Relaxed structures from a DFT study of Be on In's site at the In core of the 30° Shockley partial in InP (F-43m)

They can include metastable forms and reference structures, such as a clean host or a free molecule. Learned potentials proposed many of the starting structures, and made any amorphous part.

Carriers that the clean core traps (288 In and 288 P atoms, charge -2), relaxed in r2SCAN:
576
Lattice="22.3452 -20.4671 0.9988 21.172 20.4671 -0.9253 0 0 16.707" pbc="T T T"
P 13.005 9.785 -0.402
In 27.553 7.224 -0.255
P 27.518 9.777 -0.252
In 15.432 10.626 -0.272
In 29.914 10.651 -0.336
P 17.897 6.386 -0.227
P 25.148 6.375 -0.195
In 20.314 7.227 -0.191
P 20.288 9.783 -0.203
In 22.702 10.633 -0.197
P 15.464 13.189 -0.245
P 22.705 13.188 -0.152
In 17.888 14.039 -0.166
In 25.115 14.045 -0.183
In 25.223 3.821 -0.138
P 17.954 16.597 -0.07
P 25.139 16.596 -0.091
In 20.377 17.467 -0.044
P 13.527 -0.491 0.099
In 27.993 -2.983 0.232
In 13.549 -3.045 0.266
P 30.528 -7.23 0.394
P 32.974 -3.741 0.369
In 11.184 -6.567 0.463
In 32.948 -6.323 0.485
P 11.229 -4.059 0.481
P 8.742 -7.279 0.633
In 6.365 -2.991 0.784
In 35.415 -2.927 0.852
P 6.434 -0.443 1.03
In 4.093 0.449 1.046
P 42.92 -0.441 1.11
In 40.54 0.429 1.173
P 35.616 -0.394 1.284
P 4.411 2.995 1.277
In 6.879 3.789 1.382
In 35.925 3.887 1.522
P 6.928 6.362 1.456
P 35.968 6.437 1.56
In 9.362 7.193 1.631
P 9.996 -0.655 1.671
P 11.898 2.906 1.735
P 33.519 3.126 1.691
In 31.146 7.286 1.703
P 31.134 9.826 1.733
In 11.793 10.668 1.667
In 14.303 3.813 1.847
P 14.247 6.377 1.766
P 28.763 6.384 1.829
P 16.655 9.784 1.826
In 26.32 10.637 1.844
P 19.198 2.979 1.946
In 28.826 3.826 1.888
P 21.533 6.381 1.903
In 16.668 7.224 1.852
In 23.943 7.229 1.894
P 23.911 9.784 1.887
In 19.075 10.631 1.885
P 19.09 13.189 1.926
P 26.318 13.188 1.887
In 21.506 14.045 1.945
P 31.26 -0.455 1.977
P 26.428 2.968 1.957
In 21.605 3.826 1.964
P 21.553 16.6 2.039
In 23.966 17.472 2.017
P 17.007 -0.434 2.125
P 24.175 -0.443 2.107
In 12.273 0.381 2.126
In 19.384 0.429 2.105
In 26.574 0.414 2.07
P 19.52 -17.479 2.306
In 21.931 -16.617 2.266
P 22.003 -14.057 2.343
P 19.583 -7.236 2.35
In 21.993 -6.392 2.336
P 21.929 -3.837 2.256
In 17.119 -2.987 2.269
In 24.341 -2.995 2.266
In 33.504 0.66 2.334
In 17.2 -13.191 2.399
In 24.423 -13.211 2.358
P 24.444 -10.65 2.378
P 17.201 -10.637 2.423
In 19.609 -9.792 2.374
In 26.869 -9.817 2.435
P 26.856 -7.254 2.39
In 14.767 -6.418 2.419
P 14.741 -3.87 2.36
P 29.23 -3.841 2.355
In 31.649 -2.953 2.394
In 12.39 -9.856 2.542
In 29.277 -6.4 2.463
In 9.998 -3.117 2.501
P 31.727 -10.692 2.567
P 12.389 -7.325 2.554
P 34.161 -7.221 2.602
In 7.549 -6.412 2.738
In 36.596 -6.401 2.831
P 7.573 -3.87 2.823
P 36.653 -3.841 2.924
In 39.101 -3.009 3.027
P 2.907 -0.437 3.107
In 7.89 0.327 3.068
P 39.357 -0.46 3.25
In 0.542 0.439 3.165
In 36.97 0.374 3.36
P 8.16 2.888 3.446
P 37.093 2.958 3.576
P 10.59 6.302 3.733
In 34.775 7.275 3.669
In 10.612 3.706 3.784
In 32.379 3.99 3.807
P 32.345 6.516 3.798
In 13.001 7.209 3.836
P 13.007 9.787 3.774
In 29.926 10.663 3.834
In 27.558 7.24 3.919
P 27.526 9.791 3.923
In 15.431 10.636 3.905
P 15.455 13.201 3.933
P 15.554 2.977 3.964
P 30.035 2.968 3.965
In 17.965 3.826 4.02
In 25.218 3.824 4.037
P 17.9 6.384 3.951
P 25.154 6.38 3.981
In 20.315 7.227 3.987
P 20.292 9.784 3.973
In 22.706 10.636 3.98
P 22.715 13.192 4.021
In 17.881 14.042 4.017
In 25.126 14.055 3.988
In 30.12 0.388 4.105
P 22.817 2.971 4.063
P 17.94 16.6 4.122
P 25.172 16.605 4.071
In 20.364 17.467 4.14
P 27.731 -0.453 4.196
P 20.579 -0.433 4.207
In 15.76 0.426 4.177
In 22.972 0.418 4.187
In 20.716 -2.985 4.339
P 13.392 -0.451 4.258
P 23.123 -17.471 4.351
In 18.312 -16.626 4.404
In 25.556 -16.617 4.369
P 25.63 -14.056 4.448
In 20.796 -13.208 4.438
P 23.207 -7.243 4.434
In 18.374 -6.389 4.441
P 18.317 -3.835 4.37
P 25.563 -3.849 4.376
In 13.503 -3.005 4.422
In 27.982 -2.996 4.419
P 18.387 -14.063 4.477
In 28.069 -13.242 4.54
P 28.095 -10.669 4.533
P 20.811 -10.647 4.463
In 15.998 -9.792 4.523
In 23.227 -9.802 4.463
P 15.974 -7.243 4.511
In 25.627 -6.405 4.465
P 32.986 -3.732 4.544
P 13.599 -10.652 4.626
In 30.52 -9.807 4.638
P 30.532 -7.229 4.57
In 11.163 -6.442 4.621
P 11.144 -3.911 4.614
In 32.951 -6.318 4.661
P 8.75 -7.262 4.804
In 6.404 -2.953 4.941
In 35.453 -2.972 5.025
P 6.552 -0.418 5.138
In 33.588 0.655 5.132
In 4.186 0.424 5.163
P 42.867 -0.44 5.314
In 40.483 0.427 5.385
P 4.434 2.981 5.44
P 35.83 -0.473 5.492
In 6.915 3.733 5.541
P 6.942 6.325 5.62
In 35.95 3.897 5.682
P 35.978 6.445 5.744
P 9.804 -0.585 5.829
In 9.367 7.183 5.797
In 11.793 10.666 5.842
P 11.891 2.906 5.924
P 33.562 3.106 5.865
P 14.247 6.376 5.942
In 31.141 7.308 5.904
P 31.131 9.847 5.917
In 14.289 3.807 6.026
In 28.815 3.836 6.031
P 28.76 6.394 6.003
In 16.666 7.225 6.026
P 16.657 9.786 6
In 26.32 10.639 6.021
P 19.194 2.979 6.127
P 26.419 2.971 6.131
In 21.602 3.823 6.144
P 21.533 6.379 6.081
In 23.943 7.228 6.07
P 23.912 9.783 6.064
In 19.077 10.631 6.06
P 19.098 13.189 6.098
P 26.317 13.189 6.062
In 21.514 14.048 6.116
P 31.466 -0.383 6.18
P 21.572 16.603 6.206
In 23.988 17.478 6.174
P 16.962 -0.426 6.288
P 24.149 -0.446 6.3
In 12.066 0.346 6.318
In 19.352 0.427 6.275
In 26.537 0.417 6.27
In 21.921 -16.617 6.444
P 21.923 -3.838 6.443
In 17.088 -2.978 6.443
In 24.335 -2.996 6.45
P 19.507 -17.48 6.483
P 22 -14.057 6.52
In 24.42 -13.206 6.534
P 19.58 -7.234 6.536
In 21.991 -6.393 6.518
P 14.7 -3.838 6.526
P 29.258 -3.819 6.529
In 17.207 -13.184 6.578
P 17.202 -10.631 6.609
P 24.448 -10.645 6.553
In 19.61 -9.789 6.556
In 26.874 -9.809 6.607
P 26.868 -7.244 6.564
In 14.75 -6.387 6.595
In 29.291 -6.384 6.638
In 31.68 -2.908 6.57
P 31.729 -10.699 6.741
In 12.377 -9.806 6.715
P 12.36 -7.266 6.71
In 9.939 -2.945 6.699
P 34.159 -7.223 6.778
In 7.546 -6.4 6.907
In 36.593 -6.405 7.022
P 7.56 -3.868 6.998
P 36.643 -3.847 7.132
In 39.083 -2.995 7.216
P 2.958 -0.43 7.238
In 7.987 0.315 7.329
In 0.585 0.436 7.316
P 39.3 -0.442 7.476
In 36.912 0.453 7.613
P 8.148 2.901 7.654
P 37.096 3.008 7.765
In 34.762 7.288 7.844
P 10.59 6.317 7.912
In 10.592 3.724 7.952
In 32.364 3.909 7.955
P 32.354 6.462 7.963
In 13.002 7.215 8.01
P 13.01 9.792 7.951
In 29.917 10.678 8.012
P 15.545 2.979 8.142
P 29.999 3.002 8.129
P 17.897 6.385 8.127
In 27.555 7.233 8.099
P 27.524 9.788 8.101
In 15.437 10.632 8.082
P 15.468 13.194 8.109
In 30.175 0.455 8.21
P 22.815 2.969 8.244
In 17.955 3.827 8.197
In 25.219 3.823 8.218
P 25.149 6.379 8.16
In 20.313 7.227 8.163
P 20.291 9.784 8.151
In 22.705 10.637 8.155
P 22.713 13.193 8.198
In 17.893 14.043 8.189
In 25.124 14.056 8.16
P 25.161 16.607 8.248
P 27.783 -0.436 8.341
P 17.963 16.6 8.286
In 20.39 17.468 8.311
P 13.347 -0.431 8.425
P 20.538 -0.432 8.39
In 15.719 0.425 8.35
In 22.938 0.415 8.375
P 23.134 -17.472 8.517
In 25.568 -16.621 8.523
P 18.289 -3.827 8.547
P 25.577 -3.842 8.549
In 20.693 -2.984 8.517
In 18.328 -16.618 8.589
P 25.635 -14.059 8.617
In 20.803 -13.205 8.617
P 20.82 -10.646 8.639
In 23.234 -9.8 8.64
P 23.216 -7.242 8.609
In 18.357 -6.382 8.62
In 25.635 -6.4 8.638
In 13.469 -2.977 8.603
In 27.996 -2.982 8.587
P 18.394 -14.057 8.655
In 28.075 -13.245 8.69
P 28.097 -10.671 8.7
In 15.984 -9.781 8.7
P 15.951 -7.228 8.688
P 30.53 -7.234 8.746
P 32.974 -3.743 8.723
P 13.578 -10.626 8.802
In 30.521 -9.811 8.809
In 11.146 -6.402 8.794
In 32.949 -6.325 8.839
P 11.105 -3.873 8.779
P 8.742 -7.252 8.977
In 6.394 -2.965 9.109
In 35.415 -2.929 9.208
P 6.518 -0.418 9.305
In 4.16 0.44 9.332
P 42.939 -0.442 9.485
In 40.554 0.425 9.54
P 35.616 -0.397 9.642
P 4.425 2.993 9.614
In 6.892 3.79 9.7
P 6.933 6.366 9.796
In 35.926 3.888 9.875
P 35.972 6.438 9.912
P 33.52 3.129 10.044
In 9.367 7.193 9.973
In 11.796 10.669 10.02
P 9.793 -0.56 10.129
P 11.881 2.92 10.096
P 14.245 6.38 10.12
In 31.148 7.304 10.056
P 31.13 9.848 10.083
In 14.28 3.813 10.201
In 28.827 3.833 10.241
P 28.766 6.393 10.182
In 16.665 7.224 10.204
In 23.937 7.226 10.248
P 16.657 9.786 10.18
P 23.907 9.781 10.241
In 19.077 10.634 10.237
In 26.316 10.637 10.196
P 26.309 13.187 10.238
P 31.262 -0.455 10.329
P 19.179 2.975 10.304
P 26.43 2.971 10.309
In 21.59 3.818 10.32
P 21.526 6.375 10.258
P 19.099 13.193 10.279
In 21.517 14.051 10.295
In 26.575 0.416 10.421
P 21.579 16.608 10.392
In 23.998 17.48 10.359
P 16.896 -0.421 10.487
P 24.177 -0.443 10.457
In 12.062 0.369 10.506
In 19.302 0.421 10.461
In 21.938 -16.621 10.617
P 21.928 -3.838 10.607
In 17.061 -2.973 10.626
In 24.34 -2.995 10.619
P 19.527 -17.481 10.659
P 22.009 -14.061 10.697
In 24.428 -13.214 10.708
P 24.448 -10.653 10.73
In 19.611 -9.791 10.727
P 26.859 -7.255 10.739
P 19.584 -7.237 10.701
In 21.994 -6.393 10.689
P 14.664 -3.82 10.714
P 29.232 -3.842 10.708
In 31.651 -2.953 10.747
In 33.504 0.662 10.687
In 17.202 -13.189 10.751
P 17.203 -10.636 10.773
In 26.873 -9.817 10.778
In 14.731 -6.372 10.776
In 29.28 -6.401 10.814
P 31.73 -10.69 10.92
In 12.362 -9.765 10.895
P 12.326 -7.211 10.908
In 9.915 -2.942 10.88
P 34.164 -7.22 10.956
In 7.537 -6.413 11.081
In 36.598 -6.4 11.186
P 7.552 -3.881 11.167
P 36.658 -3.84 11.278
In 39.107 -3.01 11.381
P 3.007 -0.427 11.45
In 7.882 0.4 11.411
In 0.615 0.431 11.52
P 39.362 -0.461 11.608
In 36.974 0.372 11.715
P 8.109 2.949 11.818
P 37.098 2.956 11.926
In 34.771 7.288 12.007
In 10.57 3.722 12.113
P 10.584 6.314 12.094
P 32.345 6.521 12.147
P 13.008 9.787 12.129
In 32.38 3.993 12.158
In 12.999 7.209 12.189
In 29.927 10.67 12.189
P 15.525 2.969 12.322
P 30.037 2.97 12.315
P 17.889 6.374 12.305
P 25.153 6.379 12.333
In 20.306 7.221 12.341
In 27.558 7.242 12.272
P 20.289 9.78 12.327
P 27.526 9.795 12.276
In 15.432 10.636 12.258
In 22.703 10.635 12.333
P 15.459 13.201 12.286
In 25.128 14.056 12.341
P 22.815 2.969 12.414
In 17.944 3.814 12.378
In 25.216 3.823 12.389
P 22.716 13.193 12.376
In 17.886 14.043 12.369
P 25.178 16.613 12.435
P 27.734 -0.453 12.545
P 20.566 -0.437 12.533
In 22.961 0.415 12.528
In 30.122 0.39 12.455
P 17.95 16.601 12.474
In 20.376 17.468 12.489
In 15.644 0.416 12.568
P 23.138 -17.475 12.701
In 25.567 -16.623 12.705
P 25.567 -3.852 12.726
P 18.303 -3.836 12.702
In 20.705 -2.988 12.682
P 13.225 -0.428 12.693
In 18.318 -16.63 12.756
P 18.392 -14.066 12.826
P 25.636 -14.06 12.799
In 20.801 -13.211 12.789
P 20.817 -10.651 12.813
In 23.232 -9.805 12.814
P 15.965 -7.238 12.842
P 23.211 -7.246 12.784
In 18.368 -6.388 12.785
In 25.631 -6.409 12.816
In 13.454 -2.974 12.81
In 27.984 -2.997 12.77
In 28.067 -13.225 12.87
P 28.095 -10.656 12.88
P 13.592 -10.635 12.948
In 15.996 -9.788 12.865
P 30.533 -7.227 12.923
P 32.987 -3.731 12.897
In 30.522 -9.804 12.988
In 11.114 -6.344 13.01
In 32.952 -6.316 13.014
P 11.047 -3.775 13.034
P 8.733 -7.253 13.159
In 6.425 -3 13.292
In 35.453 -2.972 13.377
P 6.657 -0.443 13.499
In 4.252 0.43 13.54
In 33.587 0.656 13.484
P 42.898 -0.439 13.655
In 40.505 0.427 13.733
P 35.827 -0.473 13.844
P 4.434 2.989 13.797
In 6.877 3.826 13.882
In 35.951 3.896 14.026
P 6.928 6.39 13.975
P 35.978 6.444 14.078
P 33.563 3.106 14.215
In 9.366 7.2 14.153
In 11.795 10.67 14.197
P 11.832 2.882 14.288
P 14.229 6.355 14.301
In 31.141 7.303 14.256
P 31.129 9.842 14.268
In 14.262 3.783 14.385
In 28.815 3.833 14.382
P 21.53 6.376 14.433
P 28.759 6.391 14.354
In 16.653 7.211 14.381
In 23.941 7.224 14.422
P 16.65 9.775 14.354
P 23.906 9.778 14.418
In 19.072 10.625 14.413
In 26.315 10.629 14.375
P 26.303 13.179 14.422
P 31.464 -0.383 14.533
P 19.194 2.975 14.476
P 26.42 2.969 14.481
In 21.602 3.821 14.495
P 19.096 13.184 14.452
In 21.512 14.046 14.471
In 23.987 17.479 14.537
P 16.978 -0.438 14.607
P 24.151 -0.449 14.637
In 19.364 0.422 14.607
In 26.538 0.415 14.617
P 21.571 16.603 14.563
P 19.515 -17.48 14.835
In 21.93 -16.62 14.794
P 21.925 -3.841 14.782
In 17.097 -2.989 14.787
In 24.336 -2.999 14.796
P 22.004 -14.059 14.873
In 17.208 -13.188 14.923
In 24.424 -13.209 14.885
P 17.204 -10.635 14.947
P 24.449 -10.647 14.907
In 19.612 -9.792 14.902
P 19.582 -7.238 14.876
P 26.868 -7.244 14.918
In 14.757 -6.411 14.939
In 21.993 -6.395 14.865
P 14.711 -3.861 14.857
P 29.258 -3.818 14.882
In 31.68 -2.908 14.923
In 12.093 0.38 14.886
In 12.378 -9.824 15.044
In 26.874 -9.809 14.961
P 12.363 -7.284 15.029
In 29.291 -6.383 14.991
P 31.729 -10.687 15.097
P 34.161 -7.22 15.132
In 7.535 -6.439 15.272
In 9.932 -3.1 15.264
In 36.595 -6.404 15.374
P 7.527 -3.9 15.382
P 36.644 -3.846 15.484
In 39.084 -2.994 15.565
P 2.99 -0.427 15.599
In 0.603 0.434 15.665
In 7.661 0.427 15.706
P 39.3 -0.44 15.814
In 36.912 0.456 15.96
P 8.086 2.957 15.989
P 9.937 -0.636 16.125
P 37.095 3.012 16.115
In 34.767 7.265 16.184
In 10.564 3.722 16.32
In 32.363 3.902 16.307
P 10.575 6.312 16.271
P 32.353 6.453 16.314
In 12.993 7.207 16.368
P 15.558 2.972 16.492
P 29.996 2.998 16.482
In 17.967 3.831 16.548
In 30.173 0.451 16.563
P 22.82 2.968 16.593
P 20.562 -0.435 16.72
P 27.779 -0.437 16.693
In 15.858 0.432 16.711
In 22.957 0.414 16.717
P 23.133 -17.474 16.875
In 18.328 -16.616 16.939
In 25.563 -16.621 16.886
P 18.31 -3.84 16.883
P 25.574 -3.843 16.901
In 20.71 -2.987 16.861
P 18.391 -14.055 17.006
P 25.632 -14.059 16.974
In 20.801 -13.205 16.967
P 20.817 -10.645 16.991
In 15.991 -9.802 17.044
In 23.233 -9.8 16.992
P 15.968 -7.25 17.025
P 23.214 -7.241 16.961
In 18.369 -6.394 16.964
In 25.634 -6.401 16.993
In 28.066 -13.232 17.062
P 13.587 -10.654 17.129
P 28.093 -10.661 17.063
In 30.519 -9.806 17.167
